Relaxed point defects in ScY3Sb4 (Pm-3m)

Each is one defect in a periodic cell, named by the atoms that it adds and removes. Nearby atoms may have rearranged, and its site needn't be the most stable one. Unless it was free, the lattice is the bulk crystal's, which may come from another functional.

One interstitial H atom (HSb16Sc4Y12), relaxed in r2SCAN+rVV10 with the lattice free:
33
Lattice="-6.0888 -6.0888 -6.1162 -6.0893 -6.0893 6.1171 -6.144 6.1435 6.1166" pbc="T T T"
Sb -9.153 -6.077 -0.004
Y -9.159 -3.018 -0.005
Sb -6.101 -3.047 -0.009
Sc -6.123 0.018 -0.005
Y -12.227 -9.08 3.052
Sb -12.215 -6.058 3.053
Y -9.168 -6.083 3.054
Sb -15.241 -2.956 3.053
Y -12.173 -3.042 3.054
Sb -9.135 -3.037 3.053
Y -6.079 -3.038 3.053
Sb -12.268 0.018 3.05
Y -9.133 0.004 3.052
Sb -6.111 0.016 3.053
Y -3.095 0.058 3.053
H -10.921 1.365 3.065
Sb -9.194 3.091 3.052
Y -6.135 3.063 3.053
Sb -9.153 -6.077 6.111
Sb -15.277 -6.048 6.114
Y -15.273 -2.988 6.098
Sb -12.219 -3.011 6.112
Y -9.16 -3.018 6.111
Sb -6.101 -3.046 6.114
Sb -9.189 0.041 6.107
Sc -6.124 0.019 6.111
Y -9.184 3.101 6.124
Sb -6.13 3.078 6.111
Sc -12.252 0.034 6.176
Sb -9.179 -2.993 9.17
Sb -12.244 0.042 9.169
Y -9.181 0.062 9.169
Sc -12.251 0.034 12.163
